Relaxed structures from a DFT study of a neutral Te atom on Si's site in Cl-covered Si(001)-2×1

They can include metastable forms and reference structures, such as a clean host or a free molecule. Learned potentials proposed many of the starting structures, and made any amorphous part.

A slab (Cl15H32Si223Te, net moment 0.9 μB), relaxed in r2SCAN+rVV10 with the first 64 atoms held:
271
Lattice="15.3748 0 0 0 15.3748 0 0 0 32.5" pbc="T T F"
H 1.133 1.922 6
H 2.711 1.922 6
H 4.977 1.922 6
H 6.554 1.922 6
H 8.82 1.922 6
H 10.398 1.922 6
H 12.664 1.922 6
H 14.242 1.922 6
H 1.133 5.766 6
H 2.711 5.766 6
H 4.977 5.766 6
H 6.554 5.766 6
H 8.82 5.766 6
H 10.398 5.766 6
H 12.664 5.766 6
H 14.242 5.766 6
H 1.133 9.609 6
H 2.711 9.609 6
H 4.977 9.609 6
H 6.554 9.609 6
H 8.82 9.609 6
H 10.398 9.609 6
H 12.664 9.609 6
H 14.242 9.609 6
H 1.133 13.453 6
H 2.711 13.453 6
H 4.977 13.453 6
H 6.554 13.453 6
H 8.82 13.453 6
H 10.398 13.453 6
H 12.664 13.453 6
H 14.242 13.453 6
Si 0 1.922 6.968
Si 3.844 1.922 6.968
Si 7.687 1.922 6.968
Si 11.531 1.922 6.968
Si 0 5.766 6.968
Si 3.844 5.766 6.968
Si 7.687 5.766 6.968
Si 11.531 5.766 6.968
Si 0 9.609 6.968
Si 3.844 9.609 6.968
Si 7.687 9.609 6.968
Si 11.531 9.609 6.968
Si 0 13.453 6.968
Si 3.844 13.453 6.968
Si 7.687 13.453 6.968
Si 11.531 13.453 6.968
Si 0 0 8.327
Si 3.844 0 8.327
Si 7.687 0 8.327
Si 11.531 0 8.327
Si 0 3.844 8.327
Si 3.844 3.844 8.327
Si 7.687 3.844 8.327
Si 11.531 3.844 8.327
Si 0 7.687 8.327
Si 3.844 7.687 8.327
Si 7.687 7.687 8.327
Si 11.531 7.687 8.327
Si 0 11.531 8.327
Si 3.844 11.531 8.327
Si 7.687 11.531 8.327
Si 11.531 11.531 8.327
Si 1.922 0 9.681
Si 5.766 0 9.687
Si 9.609 0 9.681
Si 13.453 0 9.687
Si 1.922 3.844 9.681
Si 5.766 3.844 9.687
Si 9.609 3.844 9.681
Si 13.453 3.844 9.687
Si 1.922 7.687 9.681
Si 5.766 7.687 9.687
Si 9.609 7.687 9.681
Si 13.453 7.687 9.687
Si 1.922 11.531 9.681
Si 5.766 11.531 9.687
Si 9.609 11.531 9.681
Si 13.453 11.531 9.687
Si 1.922 1.922 11.037
Si 5.765 1.922 11.048
Si 9.609 1.922 11.038
Si 13.453 1.922 11.048
Si 1.922 5.765 11.038
Si 5.765 5.765 11.048
Si 9.609 5.766 11.038
Si 13.453 5.765 11.048
Si 1.922 9.609 11.037
Si 5.765 9.609 11.048
Si 9.609 9.609 11.038
Si 13.453 9.609 11.048
Si 1.922 13.453 11.037
Si 5.765 13.453 11.048
Si 9.609 13.453 11.038
Si 13.453 13.453 11.048
Si 0.007 1.922 12.4
Si 3.837 1.921 12.402
Si 7.693 1.921 12.402
Si 11.525 1.921 12.401
Si 0.007 5.765 12.402
Si 3.837 5.765 12.402
Si 7.694 5.765 12.402
Si 11.525 5.765 12.402
Si 0.006 9.609 12.401
Si 3.837 9.61 12.402
Si 7.693 9.609 12.402
Si 11.525 9.61 12.401
Si 0.007 13.454 12.401
Si 3.837 13.453 12.402
Si 7.694 13.453 12.402
Si 11.525 13.453 12.401
Si 0.011 0.001 13.759
Si 3.833 0 13.761
Si 7.697 0 13.761
Si 11.522 0 13.76
Si 0.01 3.843 13.759
Si 3.833 3.843 13.76
Si 7.697 3.843 13.76
Si 11.522 3.843 13.76
Si 0.01 7.688 13.76
Si 3.832 7.688 13.76
Si 7.697 7.687 13.76
Si 11.522 7.687 13.759
Si 0.01 11.532 13.759
Si 3.833 11.532 13.76
Si 7.697 11.531 13.76
Si 11.522 11.531 13.76
Si 1.921 0.001 15.141
Si 5.764 0 15.099
Si 9.61 0 15.14
Si 13.454 0 15.097
Si 1.921 3.843 15.14
Si 5.765 3.842 15.099
Si 9.609 3.842 15.139
Si 13.454 3.841 15.097
Si 1.921 7.688 15.141
Si 5.764 7.688 15.099
Si 9.61 7.687 15.139
Si 13.453 7.687 15.099
Si 1.92 11.532 15.14
Si 5.765 11.532 15.099
Si 9.609 11.532 15.139
Si 13.454 11.533 15.098
Si 13.454 1.92 16.449
Si 5.764 5.765 16.448
Si 13.455 5.763 16.448
Si 5.763 9.61 16.449
Si 13.454 9.611 16.448
Si 13.454 13.454 16.45
Si 1.921 1.923 16.51
Si 5.764 1.921 16.451
Si 9.61 1.921 16.509
Si 1.92 5.765 16.508
Si 9.61 5.765 16.506
Si 1.92 9.61 16.508
Si 9.609 9.61 16.506
Si 1.92 13.453 16.509
Si 5.764 13.454 16.451
Si 9.609 13.453 16.509
Si 3.874 1.923 17.839
Si 7.656 1.918 17.837
Si 11.564 1.917 17.836
Si 15.342 1.921 17.84
Si 3.872 5.766 17.837
Si 7.657 5.762 17.833
Si 11.563 5.762 17.834
Si 15.344 5.763 17.838
Si 3.873 9.612 17.837
Si 7.655 9.612 17.833
Si 11.564 9.614 17.833
Si 15.342 9.609 17.839
Si 3.872 13.456 17.838
Si 7.657 13.455 17.837
Si 11.562 13.458 17.837
Si 15.343 13.452 17.839
Si 3.885 0.002 19.198
Si 7.642 -0.001 19.202
Si 11.574 0 19.2
Si 15.328 -0.001 19.198
Si 3.886 3.847 19.199
Si 7.642 3.841 19.193
Si 11.581 3.84 19.193
Si 15.329 3.843 19.198
Si 3.881 7.689 19.192
Si 7.641 7.687 19.187
Si 11.585 7.688 19.182
Si 15.33 7.686 19.196
Si 3.885 11.534 19.197
Si 7.641 11.532 19.192
Si 11.579 11.535 19.193
Si 15.328 11.53 19.199
Si 9.617 7.686 20.437
Si 1.92 0 20.465
Si 1.919 3.843 20.467
Si 9.608 3.827 20.454
Si 1.921 7.687 20.465
Si 1.918 11.534 20.466
Si 9.607 11.545 20.455
Si 9.609 15.373 20.47
Si 5.76 0.002 20.647
Si 13.45 0 20.647
Si 5.772 3.837 20.646
Si 13.453 3.838 20.647
Si 5.761 7.69 20.634
Si 13.448 7.688 20.644
Si 5.77 11.539 20.642
Si 13.452 11.533 20.648
Si 9.631 5.763 21.747
Si 1.918 1.922 21.794
Si 9.606 1.921 21.799
Si 1.917 5.766 21.791
Si 1.916 9.611 21.791
Si 9.626 9.61 21.751
Si 1.918 13.454 21.794
Si 9.604 13.451 21.797
Si 5.758 1.92 22.042
Si 13.453 1.918 22.042
Si 5.743 5.771 22.026
Si 13.46 5.768 22.037
Si 5.741 9.608 22.022
Si 13.458 9.605 22.038
Si 5.757 13.456 22.041
Si 13.452 13.455 22.043
Si 7.801 5.669 23.188
Si 7.793 9.709 23.191
Si 0.093 1.922 23.285
Si 3.742 1.919 23.284
Si 7.775 1.911 23.282
Si 11.435 1.908 23.281
Si 11.422 5.724 23.261
Si 0.098 5.769 23.292
Si 3.739 5.761 23.285
Si 0.096 9.61 23.293
Si 3.739 9.614 23.284
Si 11.421 9.645 23.261
Si 0.094 13.456 23.284
Si 3.741 13.456 23.284
Si 7.774 13.464 23.279
Si 11.432 13.461 23.281
Si 0.711 0.001 24.501
Si 3.127 0 24.501
Si 8.402 -0.001 24.5
Si 0.709 3.842 24.498
Si 3.125 3.839 24.5
Si 8.401 3.818 24.489
Si 10.807 3.819 24.496
Si 0.726 7.689 24.508
Si 3.143 7.688 24.492
Si 10.932 7.682 24.45
Si 0.709 11.536 24.498
Si 3.124 11.537 24.5
Si 8.397 11.559 24.492
Si 10.804 11.552 24.495
Si 10.813 15.371 24.499
Te 8.279 7.683 24.797
Cl 0.007 0.001 26.436
Cl 3.838 0 26.435
Cl 7.698 0.001 26.437
Cl 11.527 0 26.432
Cl 0 3.846 26.433
Cl 3.825 3.843 26.438
Cl 11.51 3.859 26.432
Cl 7.652 3.95 26.408
Cl 3.911 7.687 26.41
Cl 11.674 7.688 26.364
Cl 7.652 11.428 26.412
Cl -0.001 11.534 26.433
Cl 3.824 11.529 26.438
Cl 11.507 11.505 26.431
Cl 0.053 7.688 26.456
